Relaxed structures from a DFT study of these cases:
- a 2-atom Al cluster on bare cubic TaN(100), distorted
- a single Al adatom on bare cubic TaN(100), distorted
- a 3-atom Al cluster on bare cubic TaN(100), distorted
- a 4-atom Al cluster on bare cubic TaN(100), distorted
- a 5-atom Al cluster on bare cubic TaN(100), distorted
- a 6-atom Al cluster on bare cubic TaN(100), distorted

They can include metastable forms and reference structures, such as a clean host or a free molecule. Learned potentials proposed many of the starting structures, and made any amorphous part.

A slab (AlN48Ta48), relaxed in PBEsol with the first 32 atoms held:
97
Lattice="12.4087 0 0 0 12.4087 0 0 0 23.4" pbc="T T F"
N 0 0 2
N 3.102 0 2
N 6.204 0 2
N 9.307 0 2
Ta 1.551 1.551 2
Ta 4.653 1.551 2
Ta 7.755 1.551 2
Ta 10.858 1.551 2
N 0 3.102 2
N 3.102 3.102 2
N 6.204 3.102 2
N 9.307 3.102 2
Ta 1.551 4.653 2
Ta 4.653 4.653 2
Ta 7.755 4.653 2
Ta 10.858 4.653 2
N 0 6.204 2
N 3.102 6.204 2
N 6.204 6.204 2
N 9.307 6.204 2
Ta 1.551 7.755 2
Ta 4.653 7.755 2
Ta 7.755 7.755 2
Ta 10.858 7.755 2
N 0 9.306 2
N 3.102 9.306 2
N 6.204 9.306 2
N 9.307 9.306 2
Ta 1.551 10.858 2
Ta 4.653 10.858 2
Ta 7.755 10.858 2
Ta 10.858 10.858 2
N 4.658 1.38 4.125
N 10.853 1.384 4.113
N 1.567 1.713 4.13
N 7.767 1.725 4.116
Ta 3.256 3.102 4.113
Ta 9.47 3.102 4.141
N 1.567 4.491 4.13
N 7.767 4.479 4.115
N 4.658 4.824 4.125
N 10.853 4.82 4.113
N 4.653 7.588 4.114
N 10.848 7.585 4.111
N 1.565 7.926 4.124
N 7.778 7.927 4.117
Ta 3.251 9.306 4.138
Ta 9.477 9.306 4.147
N 1.565 10.686 4.124
N 7.778 10.686 4.117
N 4.653 11.025 4.114
N 10.848 11.028 4.111
Ta 0.117 -0.001 4.201
Ta 2.967 0.005 4.151
Ta 6.324 0.004 4.206
Ta 9.161 0.003 4.154
Ta 6.077 3.102 4.207
Ta 12.303 3.102 4.191
Ta 0.117 6.205 4.201
Ta 2.967 6.199 4.151
Ta 6.324 6.2 4.206
Ta 9.161 6.202 4.154
Ta 6.096 9.306 4.19
Ta 12.289 9.306 4.182
Ta 7.708 1.508 6.206
Ta 10.917 1.513 6.202
N 3.074 3.102 6.201
Ta 7.709 4.696 6.206
Ta 10.917 4.691 6.202
Ta 1.476 7.696 6.211
Ta 7.691 7.726 6.21
Ta 10.921 7.724 6.205
Ta 4.724 7.795 6.201
Ta 4.724 10.818 6.201
Ta 1.476 10.917 6.212
Ta 7.691 10.887 6.21
Ta 10.921 10.888 6.205
Ta 1.457 1.445 6.277
Ta 4.758 1.574 6.272
Ta 4.759 4.63 6.272
Ta 1.457 4.76 6.277
N 9.337 3.102 6.38
N 3.11 6.236 6.383
N 3.099 9.306 6.383
N 9.324 9.306 6.379
N 3.109 12.377 6.383
N 6.296 3.102 6.545
N 12.394 3.102 6.48
N 9.294 6.215 6.462
N 0.007 9.307 6.542
N 9.294 12.398 6.461
N 6.186 6.21 6.621
N 6.244 9.306 6.605
N 6.186 12.402 6.621
N 12.373 6.223 6.699
N 12.373 12.39 6.699
Al 3.051 3.102 8.157

A slab (AlN48Ta48), relaxed in PBEsol with the first 32 atoms held:
97
Lattice="12.4087 0 0 0 12.4087 0 0 0 23.4" pbc="T T F"
N 0 0 2
N 3.102 0 2
N 6.204 0 2
N 9.307 0 2
Ta 1.551 1.551 2
Ta 4.653 1.551 2
Ta 7.755 1.551 2
Ta 10.858 1.551 2
N 0 3.102 2
N 3.102 3.102 2
N 6.204 3.102 2
N 9.307 3.102 2
Ta 1.551 4.653 2
Ta 4.653 4.653 2
Ta 7.755 4.653 2
Ta 10.858 4.653 2
N 0 6.204 2
N 3.102 6.204 2
N 6.204 6.204 2
N 9.307 6.204 2
Ta 1.551 7.755 2
Ta 4.653 7.755 2
Ta 7.755 7.755 2
Ta 10.858 7.755 2
N 0 9.306 2
N 3.102 9.306 2
N 6.204 9.306 2
N 9.307 9.306 2
Ta 1.551 10.858 2
Ta 4.653 10.858 2
Ta 7.755 10.858 2
Ta 10.858 10.858 2
Ta 0.166 0 4.141
Ta 6.37 0 4.148
N 4.674 1.379 4.122
N 10.88 1.378 4.124
N 1.547 1.72 4.11
N 7.747 1.717 4.111
N 1.554 4.486 4.119
N 7.752 4.488 4.113
N 4.667 4.827 4.117
N 10.875 4.819 4.131
Ta 0.162 6.204 4.121
Ta 6.366 6.204 4.143
N 4.667 7.582 4.117
N 10.875 7.588 4.131
N 1.553 7.923 4.119
N 7.753 7.92 4.113
N 1.546 10.688 4.11
N 7.748 10.691 4.11
N 4.674 11.028 4.122
N 10.881 11.031 4.124
Ta 2.986 0 4.181
Ta 9.191 0 4.179
Ta 3.215 3.106 4.205
Ta 6.068 3.104 4.157
Ta 9.423 3.101 4.196
Ta 12.272 3.112 4.158
Ta 2.973 6.205 4.191
Ta 9.2 6.204 4.188
Ta 3.214 9.302 4.205
Ta 6.068 9.304 4.156
Ta 9.424 9.307 4.197
Ta 12.272 9.296 4.159
Ta 1.623 1.559 6.2
Ta 4.586 1.614 6.215
Ta 7.824 1.584 6.205
Ta 10.78 1.616 6.214
Ta 4.594 4.587 6.21
Ta 7.814 4.611 6.204
N 12.403 6.204 6.205
Ta 4.594 7.822 6.21
Ta 7.814 7.797 6.203
Ta 1.623 10.848 6.2
Ta 4.585 10.795 6.215
Ta 7.824 10.825 6.204
Ta 10.781 10.793 6.213
Ta 10.755 4.549 6.278
Ta 1.653 4.607 6.267
Ta 1.653 7.801 6.267
Ta 10.755 7.859 6.278
N 0.012 0 6.364
N 6.218 0 6.364
N -0.001 3.071 6.409
N 6.224 6.204 6.364
N -0.001 9.337 6.41
N 3.134 0 6.548
N 9.321 0 6.536
N 6.2 3.093 6.471
N 3.164 6.204 6.494
N 9.293 6.204 6.481
N 6.199 9.316 6.471
N 3.095 3.088 6.693
N 9.27 3.085 6.719
N 3.095 9.32 6.694
N 9.27 9.323 6.716
Al 12.386 6.204 8.15

A slab (AlN48Ta48), relaxed in PBEsol with the first 32 atoms held:
97
Lattice="12.4087 0 0 0 12.4087 0 0 0 23.4" pbc="T T F"
N 0 0 2
N 3.102 0 2
N 6.204 0 2
N 9.307 0 2
Ta 1.551 1.551 2
Ta 4.653 1.551 2
Ta 7.755 1.551 2
Ta 10.858 1.551 2
N 0 3.102 2
N 3.102 3.102 2
N 6.204 3.102 2
N 9.307 3.102 2
Ta 1.551 4.653 2
Ta 4.653 4.653 2
Ta 7.755 4.653 2
Ta 10.858 4.653 2
N 0 6.204 2
N 3.102 6.204 2
N 6.204 6.204 2
N 9.307 6.204 2
Ta 1.551 7.755 2
Ta 4.653 7.755 2
Ta 7.755 7.755 2
Ta 10.858 7.755 2
N 0 9.306 2
N 3.102 9.306 2
N 6.204 9.306 2
N 9.307 9.306 2
Ta 1.551 10.858 2
Ta 4.653 10.858 2
Ta 7.755 10.858 2
Ta 10.858 10.858 2
N 4.643 1.377 4.112
N 10.857 1.38 4.114
N 1.578 1.724 4.121
N 7.776 1.724 4.127
Ta 3.279 3.102 4.14
Ta 9.467 3.102 4.13
N 1.578 4.48 4.121
N 7.776 4.479 4.127
N 4.643 4.827 4.112
N 10.857 4.824 4.114
Ta 2.951 6.208 4.143
Ta 9.162 6.212 4.145
N 4.648 7.584 4.112
N 10.862 7.583 4.127
N 1.566 7.93 4.117
N 7.773 7.92 4.131
Ta 3.27 9.306 4.134
Ta 9.47 9.306 4.109
N 1.566 10.682 4.117
N 7.773 10.692 4.131
N 4.648 11.028 4.112
N 10.862 11.029 4.127
Ta 2.951 12.404 4.143
Ta 9.162 12.4 4.145
Ta 6.325 0 4.208
Ta 6.089 3.102 4.191
Ta 12.304 3.102 4.199
Ta 0.119 6.21 4.214
Ta 6.325 6.204 4.207
Ta 6.101 9.306 4.197
Ta 12.283 9.306 4.217
Ta 0.119 12.402 4.215
Ta 1.473 1.516 6.21
Ta 4.726 1.532 6.201
Ta 7.67 1.496 6.213
Ta 10.931 1.589 6.198
Ta 10.931 4.615 6.198
Ta 1.474 4.688 6.21
Ta 4.726 4.672 6.201
Ta 7.67 4.708 6.213
Ta 1.495 7.704 6.206
Ta 4.722 7.731 6.197
N 9.28 9.306 6.194
Ta 1.495 10.909 6.206
Ta 4.722 10.883 6.197
Ta 7.659 7.649 6.278
Ta 10.966 7.779 6.273
Ta 10.966 10.833 6.274
Ta 7.659 10.964 6.277
N 3.089 0.011 6.439
N 9.31 0.034 6.37
N 3.122 3.102 6.373
N 9.311 3.102 6.373
N 3.09 6.193 6.439
N 9.31 6.17 6.37
N 3.137 9.307 6.37
N 0.097 9.306 6.549
N 6.198 9.307 6.49
N 12.383 0.006 6.632
N 0.041 3.102 6.609
N 6.217 3.102 6.565
N 12.383 6.198 6.632
N 6.164 0.017 6.693
N 6.163 6.187 6.693
Al 9.259 9.307 8.151

A slab (AlN48Ta48), relaxed in PBEsol with the first 32 atoms held:
97
Lattice="12.4087 0 0 0 12.4087 0 0 0 23.4" pbc="T T F"
N 0 0 2
N 3.102 0 2
N 6.204 0 2
N 9.307 0 2
Ta 1.551 1.551 2
Ta 4.653 1.551 2
Ta 7.755 1.551 2
Ta 10.858 1.551 2
N 0 3.102 2
N 3.102 3.102 2
N 6.204 3.102 2
N 9.307 3.102 2
Ta 1.551 4.653 2
Ta 4.653 4.653 2
Ta 7.755 4.653 2
Ta 10.858 4.653 2
N 0 6.204 2
N 3.102 6.204 2
N 6.204 6.204 2
N 9.307 6.204 2
Ta 1.551 7.755 2
Ta 4.653 7.755 2
Ta 7.755 7.755 2
Ta 10.858 7.755 2
N 0 9.306 2
N 3.102 9.306 2
N 6.204 9.306 2
N 9.307 9.306 2
Ta 1.551 10.858 2
Ta 4.653 10.858 2
Ta 7.755 10.858 2
Ta 10.858 10.858 2
Ta 0.15 0 4.129
Ta 6.383 0 4.141
N 4.679 1.375 4.117
N 10.874 1.378 4.127
N 1.551 1.72 4.116
N 7.742 1.727 4.111
Ta 6.045 3.105 4.142
Ta 12.268 3.108 4.143
N 1.554 4.482 4.13
N 7.747 4.48 4.111
N 4.668 4.83 4.115
N 10.873 4.816 4.131
Ta 0.155 6.204 4.108
Ta 6.376 6.204 4.135
N 4.668 7.578 4.115
N 10.873 7.593 4.131
N 1.554 7.926 4.13
N 7.747 7.929 4.111
Ta 6.045 9.304 4.142
Ta 12.268 9.301 4.143
N 1.551 10.688 4.116
N 7.742 10.681 4.111
N 4.679 11.033 4.117
N 10.874 11.03 4.127
Ta 3 0 4.205
Ta 9.188 0 4.191
Ta 3.223 3.108 4.211
Ta 9.424 3.101 4.208
Ta 2.977 6.204 4.222
Ta 9.199 6.204 4.198
Ta 3.223 9.3 4.211
Ta 9.424 9.307 4.208
Ta 1.626 1.497 6.2
Ta 4.577 1.57 6.207
Ta 7.829 1.572 6.201
Ta 10.774 1.607 6.213
Ta 4.601 4.615 6.202
Ta 7.828 4.623 6.197
N 12.373 6.204 6.193
Ta 4.601 7.793 6.202
Ta 7.828 7.785 6.197
Ta 4.577 10.838 6.206
Ta 7.828 10.836 6.2
Ta 10.774 10.802 6.213
Ta 1.625 10.912 6.199
Ta 10.762 4.545 6.277
Ta 1.662 4.698 6.277
Ta 1.662 7.711 6.277
Ta 10.762 7.864 6.277
N 6.227 0 6.378
N 12.406 0 6.376
N 0.007 3.068 6.362
N 6.186 3.091 6.432
N 6.244 6.204 6.372
N 0.007 9.34 6.362
N 6.186 9.318 6.433
N 9.3 6.204 6.485
N 3.144 0 6.632
N 9.317 0 6.558
N 3.077 3.098 6.605
N 3.209 6.204 6.569
N 3.076 9.31 6.605
N 9.267 3.083 6.697
N 9.267 9.326 6.696
Al 12.355 6.204 8.152

A slab (AlN48Ta48, net moment 0.2 μB), relaxed in r2SCAN+rVV10 with the first 32 atoms held:
97
Lattice="12.4087 0 0 0 12.4087 0 0 0 23.4" pbc="T T F"
N 0 0 2
N 3.102 0 2
N 6.204 0 2
N 9.307 0 2
Ta 1.551 1.551 2
Ta 4.653 1.551 2
Ta 7.755 1.551 2
Ta 10.858 1.551 2
N 0 3.102 2
N 3.102 3.102 2
N 6.204 3.102 2
N 9.307 3.102 2
Ta 1.551 4.653 2
Ta 4.653 4.653 2
Ta 7.755 4.653 2
Ta 10.858 4.653 2
N 0 6.204 2
N 3.102 6.204 2
N 6.204 6.204 2
N 9.307 6.204 2
Ta 1.551 7.755 2
Ta 4.653 7.755 2
Ta 7.755 7.755 2
Ta 10.858 7.755 2
N 0 9.306 2
N 3.102 9.306 2
N 6.204 9.306 2
N 9.307 9.306 2
Ta 1.551 10.858 2
Ta 4.653 10.858 2
Ta 7.755 10.858 2
Ta 10.858 10.858 2
Ta 0.154 0.009 4.117
Ta 6.422 0.01 4.146
N 4.694 1.373 4.131
N 1.55 1.735 4.132
N 7.724 1.749 4.104
Ta 6.011 3.12 4.14
Ta 12.26 3.117 4.127
N 7.732 4.477 4.133
N 10.864 4.826 4.141
N 4.669 4.859 4.112
Ta 0.154 6.209 4.099
Ta 6.41 6.21 4.141
N 4.674 7.568 4.138
N 10.866 7.601 4.132
N 7.722 7.947 4.107
Ta 6.007 9.31 4.141
Ta 12.26 9.309 4.126
N 7.718 10.679 4.125
N 10.872 11.043 4.141
N 4.69 11.057 4.107
Ta 3.002 0.008 4.246
Ta 9.171 0.006 4.193
N 10.871 1.384 4.157
Ta 3.239 3.117 4.232
N 1.552 4.489 4.159
Ta 9.179 6.212 4.202
N 1.547 7.938 4.157
Ta 3.233 9.303 4.234
Ta 9.404 9.315 4.239
N 1.55 10.696 4.155
Ta 9.413 3.11 4.25
Ta 2.969 6.215 4.274
Ta 1.658 1.455 6.224
Ta 4.561 1.536 6.225
Ta 7.858 1.604 6.213
Ta 10.754 1.64 6.241
Ta 4.591 4.609 6.206
Ta 7.857 4.586 6.225
N 12.342 6.21 6.182
Ta 4.594 7.786 6.222
Ta 7.865 7.825 6.212
Ta 7.857 10.787 6.23
Ta 10.739 10.763 6.238
Ta 1.649 10.945 6.236
Ta 4.558 10.858 6.209
N 0.001 3.066 6.336
Ta 10.751 4.53 6.308
Ta 1.671 4.754 6.324
N 6.26 6.207 6.345
Ta 1.674 7.647 6.328
Ta 10.747 7.885 6.306
N 12.403 9.351 6.337
N -0.001 0.002 6.357
N 6.234 -0.001 6.351
N 6.178 3.087 6.428
N 6.178 9.32 6.43
N 9.294 6.205 6.489
N 9.323 -0.001 6.559
N 3.058 3.107 6.617
N 3.055 9.298 6.619
N 3.263 6.199 6.657
N 9.274 3.084 6.845
N 3.166 12.404 6.757
N 9.277 9.32 6.878
Al 12.328 6.209 8.148

A slab (AlN48Ta48), relaxed in RPBE with the first 32 atoms held:
97
Lattice="12.4087 0 0 0 12.4087 0 0 0 23.4" pbc="T T F"
N 0 0 2
N 3.102 0 2
N 6.204 0 2
N 9.307 0 2
Ta 1.551 1.551 2
Ta 4.653 1.551 2
Ta 7.755 1.551 2
Ta 10.858 1.551 2
N 0 3.102 2
N 3.102 3.102 2
N 6.204 3.102 2
N 9.307 3.102 2
Ta 1.551 4.653 2
Ta 4.653 4.653 2
Ta 7.755 4.653 2
Ta 10.858 4.653 2
N 0 6.204 2
N 3.102 6.204 2
N 6.204 6.204 2
N 9.307 6.204 2
Ta 1.551 7.755 2
Ta 4.653 7.755 2
Ta 7.755 7.755 2
Ta 10.858 7.755 2
N 0 9.306 2
N 3.102 9.306 2
N 6.204 9.306 2
N 9.307 9.306 2
Ta 1.551 10.858 2
Ta 4.653 10.858 2
Ta 7.755 10.858 2
Ta 10.858 10.858 2
Ta 0.14 0 4.172
Ta 6.383 0 4.191
Ta 9.195 0 4.246
N 4.682 1.382 4.174
N 10.874 1.391 4.189
N 1.55 1.708 4.171
N 7.733 1.717 4.157
Ta 6.048 3.108 4.188
Ta 12.277 3.11 4.188
N 1.554 4.491 4.179
N 7.739 4.495 4.157
N 4.656 4.825 4.171
N 10.871 4.805 4.183
Ta 0.142 6.204 4.151
Ta 6.365 6.204 4.183
N 4.656 7.583 4.171
N 10.871 7.603 4.183
N 1.554 7.917 4.178
N 7.739 7.913 4.157
Ta 6.048 9.3 4.188
Ta 12.277 9.299 4.188
N 1.55 10.7 4.171
N 7.733 10.691 4.157
N 4.682 11.026 4.174
N 10.874 11.017 4.189
Ta 3.014 0 4.275
Ta 3.213 3.104 4.29
Ta 9.396 3.101 4.274
Ta 2.975 6.204 4.31
Ta 9.206 6.204 4.252
Ta 3.213 9.304 4.29
Ta 9.396 9.307 4.274
Ta 1.634 1.5 6.307
Ta 4.566 1.562 6.318
Ta 7.844 1.609 6.313
Ta 10.749 1.626 6.327
Ta 4.593 4.604 6.309
Ta 7.844 4.576 6.304
N 12.363 6.204 6.272
Ta 4.593 7.805 6.309
Ta 7.844 7.833 6.304
Ta 4.566 10.847 6.318
Ta 7.844 10.799 6.312
Ta 10.749 10.782 6.327
Ta 1.634 10.908 6.307
N 6.226 0 6.446
Ta 10.744 4.528 6.396
Ta 1.654 4.689 6.388
N 6.241 6.204 6.428
Ta 1.653 7.719 6.388
Ta 10.744 7.88 6.396
N 12.403 0 6.452
N 0.007 3.066 6.455
N 0.007 9.342 6.455
N 6.18 3.087 6.555
N 9.282 6.204 6.583
N 6.18 9.321 6.555
N 9.312 0 6.681
N 3.21 6.204 6.716
N 3.136 0 6.838
N 3.075 3.097 6.8
N 3.075 9.312 6.8
N 9.271 3.083 6.996
N 9.271 9.326 6.996
Al 12.351 6.204 8.282

A slab (Al2N48Ta48), relaxed in PBEsol with the first 32 atoms held:
98
Lattice="12.4087 0 0 0 12.4087 0 0 0 23.4" pbc="T T F"
N 0 0 2
N 3.102 0 2
N 6.204 0 2
N 9.307 0 2
Ta 1.551 1.551 2
Ta 4.653 1.551 2
Ta 7.755 1.551 2
Ta 10.858 1.551 2
N 0 3.102 2
N 3.102 3.102 2
N 6.204 3.102 2
N 9.307 3.102 2
Ta 1.551 4.653 2
Ta 4.653 4.653 2
Ta 7.755 4.653 2
Ta 10.858 4.653 2
N 0 6.204 2
N 3.102 6.204 2
N 6.204 6.204 2
N 9.307 6.204 2
Ta 1.551 7.755 2
Ta 4.653 7.755 2
Ta 7.755 7.755 2
Ta 10.858 7.755 2
N 0 9.306 2
N 3.102 9.306 2
N 6.204 9.306 2
N 9.307 9.306 2
Ta 1.551 10.858 2
Ta 4.653 10.858 2
Ta 7.755 10.858 2
Ta 10.858 10.858 2
Ta 2.953 0.002 4.114
N 4.651 1.382 4.133
N 10.839 1.382 4.115
N 1.554 1.724 4.13
N 7.774 1.725 4.119
Ta 3.248 3.088 4.14
Ta 9.474 3.107 4.142
N 1.562 4.486 4.128
N 7.769 4.479 4.114
N 4.642 4.82 4.128
N 10.844 4.826 4.114
Ta 2.956 6.218 4.14
Ta 9.139 6.199 4.141
N 4.651 7.582 4.13
N 10.839 7.581 4.119
N 1.553 7.924 4.132
N 7.774 7.924 4.115
Ta 3.25 9.304 4.114
Ta 9.473 9.308 4.138
N 1.548 10.7 4.122
N 7.765 10.678 4.107
N 4.656 11.015 4.122
N 10.848 11.036 4.107
Ta 9.139 12.407 4.138
Ta 0.122 0.013 4.213
Ta 6.093 3.097 4.209
Ta 12.294 3.097 4.21
Ta 0.111 6.209 4.209
Ta 6.319 6.209 4.209
Ta 6.082 9.293 4.213
Ta 12.29 9.309 4.201
Ta 6.322 12.406 4.201
Ta 7.681 1.577 6.205
Ta 10.902 1.572 6.201
Ta 4.737 4.594 6.214
Ta 7.682 4.641 6.209
Ta 1.467 4.713 6.214
Ta 10.93 4.665 6.209
Ta 7.71 7.734 6.201
Ta 10.932 7.729 6.205
N 3.061 9.343 6.216
Ta 7.729 10.851 6.189
Ta 10.883 10.863 6.189
N 3.142 12.372 6.216
Ta 1.444 1.479 6.277
Ta 4.739 1.653 6.27
Ta 1.464 7.652 6.269
Ta 4.76 7.828 6.277
Ta 4.824 10.768 6.281
Ta 1.381 10.946 6.282
N 9.27 0.02 6.413
N 3.092 3.118 6.356
N 9.324 3.117 6.42
N 3.112 6.189 6.356
N 9.289 6.19 6.42
N 9.343 9.286 6.413
N 6.231 0.003 6.507
N 12.381 9.303 6.507
N 12.279 0.022 6.606
N 0.018 3.1 6.58
N 6.185 6.207 6.58
N 6.334 9.284 6.607
N 6.246 3.118 6.687
N 12.366 6.188 6.687
Al 3.048 9.418 8.182
Al 3.157 12.298 8.181

A slab (Al2N48Ta48, net moment 0.8 μB), relaxed in r2SCAN+rVV10 with the first 32 atoms held:
98
Lattice="12.4087 0 0 0 12.4087 0 0 0 23.4" pbc="T T F"
N 0 0 2
N 3.102 0 2
N 6.204 0 2
N 9.307 0 2
Ta 1.551 1.551 2
Ta 4.653 1.551 2
Ta 7.755 1.551 2
Ta 10.858 1.551 2
N 0 3.102 2
N 3.102 3.102 2
N 6.204 3.102 2
N 9.307 3.102 2
Ta 1.551 4.653 2
Ta 4.653 4.653 2
Ta 7.755 4.653 2
Ta 10.858 4.653 2
N 0 6.204 2
N 3.102 6.204 2
N 6.204 6.204 2
N 9.307 6.204 2
Ta 1.551 7.755 2
Ta 4.653 7.755 2
Ta 7.755 7.755 2
Ta 10.858 7.755 2
N 0 9.306 2
N 3.102 9.306 2
N 6.204 9.306 2
N 9.307 9.306 2
Ta 1.551 10.858 2
Ta 4.653 10.858 2
Ta 7.755 10.858 2
Ta 10.858 10.858 2
Ta 9.162 0.013 4.127
N 4.648 1.351 4.11
N 10.855 1.391 4.144
N 1.6 1.733 4.125
Ta 9.462 3.102 4.116
N 1.613 4.471 4.122
N 4.59 4.84 4.113
N 10.843 4.825 4.138
Ta 9.152 6.209 4.116
N 4.607 7.58 4.118
N 7.759 7.92 4.135
N 1.559 7.962 4.112
Ta 3.304 9.326 4.13
Ta 9.453 9.3 4.127
N 1.56 10.679 4.122
N 7.768 10.682 4.125
N 4.646 11.043 4.123
N 10.848 11.039 4.115
Ta 2.902 12.398 4.133
Ta 0.158 0.016 4.203
N 7.76 1.734 4.15
Ta 3.32 3.082 4.164
Ta 6.059 3.106 4.206
Ta 12.341 3.099 4.228
N 7.773 4.486 4.152
Ta 0.147 6.207 4.209
Ta 2.885 6.228 4.163
Ta 6.275 6.207 4.226
N 10.853 7.578 4.163
Ta 6.047 9.297 4.205
Ta 6.319 0 4.257
Ta 12.294 9.308 4.256
Ta 7.69 1.478 6.227
Ta 10.984 1.662 6.246
Ta 10.985 4.548 6.242
Ta 1.442 4.569 6.231
Ta 4.769 4.741 6.229
Ta 7.63 4.756 6.25
Ta 7.63 7.637 6.241
Ta 10.923 7.822 6.234
N 3.114 9.333 6.224
Ta 10.91 10.778 6.204
Ta 7.702 10.932 6.21
N 3.093 12.38 6.227
Ta 1.423 1.632 6.298
Ta 4.732 1.591 6.263
Ta 1.474 7.716 6.265
Ta 4.785 7.672 6.295
Ta 1.353 10.846 6.293
Ta 4.85 10.873 6.296
N 9.315 0.024 6.385
N 3.129 3.133 6.367
N 9.316 3.113 6.371
N 3.079 6.176 6.364
N 9.299 6.194 6.373
N 9.299 9.281 6.385
N 12.315 0.022 6.532
N 6.299 9.284 6.53
N 6.249 3.115 6.587
N 12.365 6.191 6.589
N 6.226 0.033 6.659
N 12.388 9.274 6.658
N 0.008 3.114 6.94
N 6.198 6.195 6.948
Al 3.128 9.438 8.178
Al 3.076 12.281 8.18

A slab (Al2N48Ta48, net moment 0.4 μB), relaxed in RPBE with the first 32 atoms held:
98
Lattice="12.4087 0 0 0 12.4087 0 0 0 23.4" pbc="T T F"
N 0 0 2
N 3.102 0 2
N 6.204 0 2
N 9.307 0 2
Ta 1.551 1.551 2
Ta 4.653 1.551 2
Ta 7.755 1.551 2
Ta 10.858 1.551 2
N 0 3.102 2
N 3.102 3.102 2
N 6.204 3.102 2
N 9.307 3.102 2
Ta 1.551 4.653 2
Ta 4.653 4.653 2
Ta 7.755 4.653 2
Ta 10.858 4.653 2
N 0 6.204 2
N 3.102 6.204 2
N 6.204 6.204 2
N 9.307 6.204 2
Ta 1.551 7.755 2
Ta 4.653 7.755 2
Ta 7.755 7.755 2
Ta 10.858 7.755 2
N 0 9.306 2
N 3.102 9.306 2
N 6.204 9.306 2
N 9.307 9.306 2
Ta 1.551 10.858 2
Ta 4.653 10.858 2
Ta 7.755 10.858 2
Ta 10.858 10.858 2
Ta 9.177 0.001 4.178
N 4.647 1.369 4.168
N 10.848 1.405 4.178
N 1.581 1.717 4.167
N 7.764 1.712 4.181
Ta 3.28 3.083 4.206
Ta 9.443 3.111 4.174
N 1.59 4.486 4.168
N 7.758 4.495 4.183
N 4.614 4.82 4.168
N 10.854 4.811 4.183
Ta 2.924 6.223 4.206
Ta 9.17 6.195 4.174
N 4.623 7.589 4.167
N 10.848 7.594 4.181
N 1.558 7.937 4.167
N 7.764 7.902 4.178
Ta 3.271 9.315 4.171
Ta 9.436 9.305 4.178
N 1.552 10.695 4.165
N 7.756 10.693 4.154
N 4.652 11.02 4.166
N 10.857 11.021 4.154
Ta 2.934 12.4 4.171
Ta 0.132 0.017 4.267
Ta 6.303 0 4.297
Ta 6.084 3.1 4.265
Ta 12.335 3.101 4.27
Ta 0.12 6.206 4.264
Ta 6.278 6.205 4.27
Ta 6.072 9.289 4.267
Ta 12.309 9.306 4.297
Ta 7.692 1.519 6.31
Ta 10.951 1.644 6.322
Ta 1.454 4.608 6.318
Ta 10.956 4.586 6.329
Ta 4.75 4.698 6.318
Ta 7.658 4.72 6.329
Ta 7.662 7.663 6.322
Ta 10.921 7.787 6.31
N 3.11 9.336 6.313
Ta 10.883 10.808 6.288
Ta 7.729 10.906 6.288
N 3.094 12.378 6.311
Ta 1.439 1.603 6.379
Ta 4.731 1.595 6.365
Ta 1.474 7.71 6.365
Ta 4.766 7.704 6.379
Ta 1.372 10.866 6.38
Ta 4.832 10.851 6.381
N 9.314 0.028 6.499
N 3.122 3.127 6.467
N 9.301 3.117 6.495
N 3.082 6.178 6.467
N 9.312 6.189 6.495
N 9.299 9.278 6.5
N 6.243 0.017 6.742
N 12.312 0.02 6.661
N 6.3 9.287 6.662
N 12.371 9.289 6.742
N 6.239 3.113 6.75
N 12.374 6.192 6.751
N 0.006 3.114 6.985
N 6.199 6.192 6.982
Al 3.107 9.423 8.335
Al 3.094 12.295 8.333

A slab (Al3N48Ta48), relaxed in PBEsol with the first 32 atoms held:
99
Lattice="12.4087 0 0 0 12.4087 0 0 0 23.4" pbc="T T F"
N 0 0 2
N 3.102 0 2
N 6.204 0 2
N 9.307 0 2
Ta 1.551 1.551 2
Ta 4.653 1.551 2
Ta 7.755 1.551 2
Ta 10.858 1.551 2
N 0 3.102 2
N 3.102 3.102 2
N 6.204 3.102 2
N 9.307 3.102 2
Ta 1.551 4.653 2
Ta 4.653 4.653 2
Ta 7.755 4.653 2
Ta 10.858 4.653 2
N 0 6.204 2
N 3.102 6.204 2
N 6.204 6.204 2
N 9.307 6.204 2
Ta 1.551 7.755 2
Ta 4.653 7.755 2
Ta 7.755 7.755 2
Ta 10.858 7.755 2
N 0 9.306 2
N 3.102 9.306 2
N 6.204 9.306 2
N 9.307 9.306 2
Ta 1.551 10.858 2
Ta 4.653 10.858 2
Ta 7.755 10.858 2
Ta 10.858 10.858 2
Ta 9.154 -0.001 4.148
N 4.649 1.381 4.129
N 10.855 1.379 4.117
N 1.565 1.72 4.136
N 7.771 1.716 4.113
Ta 3.257 3.107 4.121
Ta 9.478 3.095 4.136
N 1.557 4.496 4.125
N 7.771 4.472 4.113
N 4.664 4.818 4.124
N 10.839 4.823 4.108
Ta 2.952 6.204 4.12
Ta 9.142 6.204 4.143
N 4.664 7.591 4.124
N 10.839 7.585 4.108
N 1.557 7.913 4.125
N 7.771 7.936 4.113
Ta 3.257 9.301 4.12
Ta 9.478 9.313 4.136
N 1.565 10.688 4.137
N 7.771 10.692 4.113
N 4.649 11.027 4.129
N 10.855 11.029 4.117
Ta 0.124 0 4.209
Ta 2.954 0 4.157
Ta 6.316 0 4.221
Ta 6.08 3.092 4.209
Ta 12.3 3.105 4.192
Ta 0.115 6.204 4.2
Ta 6.331 6.204 4.2
Ta 6.08 9.316 4.209
Ta 12.3 9.304 4.191
Ta 7.717 1.526 6.202
Ta 10.928 1.506 6.206
N 3.054 3.156 6.226
Ta 7.727 4.654 6.193
Ta 10.877 4.671 6.189
N 3.135 6.204 6.223
Ta 10.878 7.737 6.189
Ta 7.727 7.755 6.193
N 3.057 9.252 6.228
Ta 7.717 10.882 6.202
Ta 10.928 10.903 6.206
Ta 1.46 1.457 6.278
Ta 4.756 1.632 6.283
Ta 4.821 4.559 6.278
Ta 1.377 4.745 6.282
Ta 1.377 7.663 6.281
Ta 4.82 7.848 6.278
Ta 4.756 10.778 6.28
Ta 1.459 10.954 6.278
N 3.114 0 6.351
N 9.339 3.081 6.402
N 9.339 9.328 6.402
N 9.296 0 6.466
N 12.371 3.102 6.494
N 6.245 6.204 6.523
N 9.274 6.204 6.456
N 12.371 9.307 6.493
N 6.181 0 6.585
N 6.338 3.082 6.594
N 12.26 6.204 6.646
N 6.335 9.326 6.592
N 12.368 0 6.732
Al 3.044 3.224 8.2
Al 3.152 6.204 8.166
Al 3.041 9.183 8.203
